Relaxed structures: I4/mcm Ni2B(211) on Cmcm NaAlF4(010)

3 cells of Ni2B(211) on 4 of NaAlF4(010), with [01-1] along [10-1]; the film is strained by −0.4% and −3.4% in the plane and +2.1% along its normal. The learned potential PET-MAD placed the film on the substrate, for up to three pairs of terminations. DFT then relaxed up to 6 Å on each side of the interface, with the rest of the substrate held and the rest of the film rigid, and the same atoms of each slab alone.

The interface (24 Al, 36 B, 96 F, 24 Na and 72 Ni atoms), relaxed in r2SCAN+rVV10:
252
Lattice="3.6063 5.2148 0 -10.819 5.2148 0 0 0 46.08" pbc="T T F"
F -0.002 0.036 6.673
F -3.607 2.583 6.683
F -0.001 2.583 6.683
Na -5.412 3.917 6.665
Na -1.806 3.917 6.665
Na 1.801 3.917 6.665
F -7.214 5.251 6.673
F -3.608 5.251 6.673
F -0.002 5.251 6.673
F -7.213 7.798 6.683
F -3.607 7.798 6.683
Na -5.412 9.132 6.665
Al 0 1.304 7.888
Al -7.213 6.519 7.888
Al -3.607 6.519 7.888
Al 0 6.519 7.888
F -1.804 1.302 7.982
F -9.017 6.516 7.982
F -5.41 6.516 7.982
F -1.804 6.516 7.982
F -3.609 2.602 9.194
F -0.002 2.602 9.194
F -7.213 5.211 9.186
F -3.607 5.211 9.186
F 0 5.211 9.186
F -7.215 7.816 9.194
F -3.609 7.816 9.194
F -7.213 10.426 9.186
F -5.409 3.912 10.396
F -1.803 3.912 10.396
F 1.803 3.912 10.396
F -5.409 9.127 10.396
Al -7.212 3.911 10.462
Al -3.606 3.911 10.462
Al 0.001 3.911 10.462
Al -7.212 9.126 10.462
F -3.606 2.666 11.724
F 0 2.666 11.724
F -7.213 5.156 11.724
F -3.606 5.156 11.724
F 0 5.156 11.724
F -7.213 7.881 11.724
F -3.606 7.881 11.724
F -7.213 10.371 11.724
Na -1.803 1.304 12.078
Na -9.016 6.519 12.078
Na -5.409 6.519 12.078
Na -1.803 6.519 12.078
Na -7.213 3.911 13.693
Na -3.606 3.911 13.693
Na 0 3.911 13.693
Na -7.213 9.126 13.693
F -1.803 2.549 14.046
F -9.016 5.274 14.046
F -5.41 5.274 14.046
F -1.803 5.274 14.046
F 1.803 5.274 14.046
F -9.016 7.764 14.046
F -5.41 7.764 14.046
F -1.803 7.764 14.046
Al -1.803 1.304 15.31
Al -9.016 6.519 15.31
Al -5.409 6.519 15.31
Al -1.803 6.519 15.31
F 0 1.304 15.373
F -7.213 6.519 15.373
F -3.606 6.519 15.373
F 0 6.519 15.373
F -5.41 2.607 16.577
F -1.803 2.607 16.577
F 1.803 2.607 16.577
F -9.016 5.215 16.577
F -5.409 5.215 16.577
F -1.803 5.215 16.577
F 1.803 5.215 16.577
F -5.41 7.822 16.577
F -7.213 3.911 17.78
Al -5.41 3.911 17.843
F -3.606 3.911 17.78
Al -1.803 3.911 17.843
F 0 3.911 17.78
Al 1.803 3.911 17.843
F -7.213 9.126 17.78
Al -5.41 9.126 17.843
F -5.41 2.666 19.107
F -1.803 2.666 19.107
F 1.803 2.666 19.107
F -9.016 5.156 19.107
F -5.41 5.156 19.107
F -1.803 5.156 19.107
F 1.803 5.156 19.107
F -5.41 7.881 19.107
Na 0 1.304 19.461
Na -7.213 6.519 19.461
Na -3.606 6.519 19.461
Na 0 6.519 19.461
Na -5.41 3.911 21.075
Na -1.803 3.911 21.075
Na 1.803 3.911 21.075
Na -5.41 9.126 21.075
F 0 0.059 21.429
F -3.606 2.549 21.429
F 0 2.549 21.429
F -7.213 5.274 21.429
F -3.606 5.274 21.429
F 0 5.274 21.429
F -7.213 7.764 21.429
F -3.606 7.764 21.429
Al -0.008 1.297 22.69
Al -7.21 6.52 22.687
Al -3.602 6.522 22.692
Al 0 6.514 22.69
F -1.808 1.459 22.76
F -9.024 6.388 22.773
F -1.799 6.365 22.767
F -5.403 6.652 22.76
F -7.035 5.232 23.95
F 0.176 5.17 23.924
F 3.391 5.17 23.897
F -3.419 7.86 23.903
F 0.131 2.54 24.044
F -3.769 2.61 23.952
F -3.744 5.25 24.011
F -7.379 7.809 23.957
F -5.407 9.155 24.789
F -1.809 3.914 24.902
Al -7.256 3.924 25.201
Al -7.162 9.136 25.2
Al -3.585 3.9 25.252
Al -0.038 3.91 25.252
F -5.416 3.914 25.418
F 1.8 3.867 25.438
F -10.63 5.254 26.322
F -3.796 7.822 26.329
F -3.443 2.609 26.42
F -7.402 5.188 26.42
F -0.152 5.223 26.378
Na -1.833 6.689 26.424
Na -9.002 6.777 26.43
F -6.992 7.894 26.419
Na -1.796 1.095 26.499
F -3.479 5.109 26.539
F -0.2 2.711 26.574
Na -5.418 6.327 26.58
Ni -0.469 2.627 28.959
Ni -4.07 4.37 28.99
B 2.694 4.434 29.025
B -4.503 7.893 29.036
Ni -7.687 6.069 29.084
B -0.902 6.19 29.073
Ni -2.894 2.177 29.234
Ni -6.501 3.907 29.237
Ni 0.739 4.988 29.243
Ni -10.101 5.622 29.248
Ni -6.486 8.43 29.195
Ni -2.857 6.732 29.3
B -1.254 0.918 29.604
B -4.859 2.673 29.648
Ni 1.811 2.745 29.625
B -8.487 4.349 29.611
Ni -1.791 4.493 29.651
Ni -5.394 6.222 29.656
B -1.477 2.734 30.699
B -5.085 4.468 30.717
B -8.71 6.234 30.764
Ni 2.651 4.479 31.017
Ni -0.952 6.219 31.049
Ni -4.559 7.96 31.035
Ni 0.165 1.595 31.237
Ni -3.428 3.327 31.247
Ni 0.154 3.953 31.26
Ni -7.032 5.065 31.265
Ni -3.457 5.682 31.286
Ni -7.055 7.434 31.259
Ni 1.289 6.278 31.572
Ni -2.324 8.019 31.586
Ni -5.933 9.755 31.574
B 1.802 2.776 31.76
B -1.8 4.51 31.767
B -5.41 6.251 31.776
B 1.535 4.584 32.78
B -2.075 6.324 32.797
B -5.683 8.065 32.787
Ni -1.509 2.822 32.905
Ni -5.115 4.561 32.918
Ni -8.724 6.299 32.909
Ni -0.404 0.551 33.259
Ni -4.008 2.288 33.264
Ni -7.619 4.025 33.268
Ni -0.393 5.15 33.256
Ni -4.006 6.893 33.26
Ni -7.614 8.629 33.253
Ni 0.711 2.862 33.584
Ni -2.893 4.598 33.588
Ni -6.503 6.34 33.587
B 1.245 6.341 33.759
B -2.361 8.079 33.759
B -5.968 9.817 33.759
B -2.621 2.902 34.751
B -6.227 4.64 34.751
B -9.834 6.378 34.751
Ni 1.524 4.639 34.914
Ni -2.082 6.377 34.914
Ni -5.689 8.115 34.914
Ni -0.968 1.748 35.231
Ni -4.575 3.486 35.231
Ni -0.968 4.096 35.246
Ni -8.181 5.225 35.231
Ni -4.574 5.835 35.246
Ni -8.181 7.573 35.246
Ni 0.137 6.412 35.582
Ni -3.469 8.15 35.582
Ni -7.076 9.888 35.582
B 0.694 2.924 35.725
B -2.912 4.663 35.725
B -6.519 6.401 35.725
B 0.429 4.732 36.754
B -3.177 6.471 36.754
B -6.784 8.209 36.754
Ni -2.651 2.97 36.892
Ni -6.257 4.708 36.892
Ni -9.864 6.447 36.892
Ni 2.074 3.552 37.228
Ni -1.532 5.29 37.228
Ni 2.064 5.91 37.22
Ni -5.139 7.028 37.228
Ni -1.542 7.648 37.22
Ni -5.149 9.387 37.22
Ni -0.425 3.022 37.483
Ni -4.031 4.76 37.483
Ni -7.638 6.498 37.483
B 0.135 6.482 37.729
B -3.471 8.221 37.729
B -7.078 9.959 37.729
B -0.109 1.408 38.875
B -3.716 3.146 38.875
Ni 0.416 4.762 38.88
B -7.322 4.884 38.875
Ni -3.19 6.5 38.88
Ni -6.797 8.239 38.88
Ni -2.08 1.88 39.236
Ni -5.686 3.618 39.236
Ni -9.292 5.356 39.236
Ni 1.483 2.538 39.274
Ni -2.124 4.277 39.274
Ni -5.73 6.015 39.274
Ni 2.707 4.9 39.411
Ni -0.9 6.638 39.411
Ni -4.506 8.376 39.411
B -0.484 3.09 39.511
B -4.09 4.828 39.511
B -7.697 6.566 39.511

The strained slab of I4/mcm Ni2B(211) alone (36 B and 72 Ni atoms), relaxed in r2SCAN+rVV10:
108
Lattice="3.6063 5.2148 0 -10.819 5.2148 0 0 0 24" pbc="T T F"
B 2.718 4.418 6.748
B -0.889 6.156 6.748
B -4.495 7.894 6.748
Ni -0.472 2.606 6.835
Ni -4.078 4.344 6.835
Ni -7.684 6.082 6.835
Ni -2.889 2.15 7.007
Ni -6.495 3.888 7.007
Ni 0.745 4.962 6.965
Ni -10.102 5.627 7.007
Ni -2.862 6.7 6.965
Ni -6.468 8.438 6.965
B -1.259 0.881 7.35
B -4.866 2.619 7.349
B -8.472 4.357 7.35
Ni 1.821 2.744 7.376
Ni -1.785 4.482 7.376
Ni -5.391 6.22 7.375
B -1.499 2.759 8.524
B -5.105 4.497 8.524
B -8.712 6.235 8.524
Ni 2.652 4.483 8.759
Ni -0.955 6.221 8.759
Ni -4.561 7.96 8.759
Ni 0.172 1.592 9.016
Ni -3.434 3.33 9.016
Ni 0.159 3.958 9.008
Ni -7.04 5.069 9.016
Ni -3.447 5.696 9.008
Ni -7.054 7.435 9.008
Ni 1.281 6.276 9.334
Ni -2.325 8.014 9.334
Ni -5.932 9.752 9.334
B 1.806 2.779 9.512
B -1.801 4.517 9.512
B -5.407 6.255 9.512
B 1.536 4.583 10.53
B -2.07 6.321 10.53
B -5.677 8.059 10.53
Ni -1.506 2.823 10.665
Ni -5.112 4.561 10.665
Ni -8.718 6.3 10.665
Ni -0.405 0.545 11.017
Ni -4.012 2.283 11.017
Ni -7.618 4.022 11.017
Ni -0.398 5.15 11.001
Ni -4.005 6.888 11.001
Ni -7.611 8.627 11.001
Ni 0.713 2.862 11.335
Ni -2.893 4.6 11.336
Ni -6.5 6.338 11.335
B 1.246 6.341 11.507
B -2.36 8.079 11.507
B -5.967 9.817 11.507
B -2.62 2.902 12.499
B -6.226 4.64 12.499
B -9.833 6.379 12.499
Ni 1.525 4.639 12.662
Ni -2.081 6.377 12.662
Ni -5.688 8.116 12.662
Ni -0.967 1.748 12.979
Ni -4.574 3.487 12.979
Ni -0.967 4.097 12.994
Ni -8.18 5.225 12.979
Ni -4.573 5.835 12.994
Ni -8.18 7.573 12.994
Ni 0.138 6.412 13.33
Ni -3.469 8.15 13.33
Ni -7.075 9.888 13.33
B 0.695 2.925 13.473
B -2.912 4.663 13.473
B -6.518 6.401 13.473
B 0.43 4.732 14.502
B -3.176 6.471 14.502
B -6.783 8.209 14.502
Ni -2.65 2.97 14.64
Ni -6.256 4.709 14.64
Ni -9.863 6.447 14.64
Ni 2.075 3.552 14.976
Ni -1.532 5.29 14.976
Ni 2.065 5.91 14.968
Ni -5.138 7.028 14.976
Ni -1.541 7.649 14.968
Ni -5.148 9.387 14.968
Ni -0.424 3.022 15.232
Ni -4.03 4.76 15.232
Ni -7.637 6.498 15.232
B 0.136 6.483 15.477
B -3.47 8.221 15.477
B -7.077 9.959 15.477
B -0.108 1.408 16.623
B -3.715 3.146 16.623
Ni 0.417 4.763 16.628
B -7.321 4.884 16.623
Ni -3.189 6.501 16.628
Ni -6.796 8.239 16.628
Ni -2.079 1.88 16.984
Ni 1.484 2.539 17.023
Ni -5.685 3.619 16.984
Ni -2.123 4.277 17.023
Ni -9.291 5.357 16.984
Ni -5.729 6.015 17.023
Ni 2.707 4.9 17.159
Ni -0.899 6.638 17.159
Ni -4.505 8.377 17.159
B -0.483 3.09 17.259
B -4.09 4.829 17.259
B -7.696 6.567 17.259
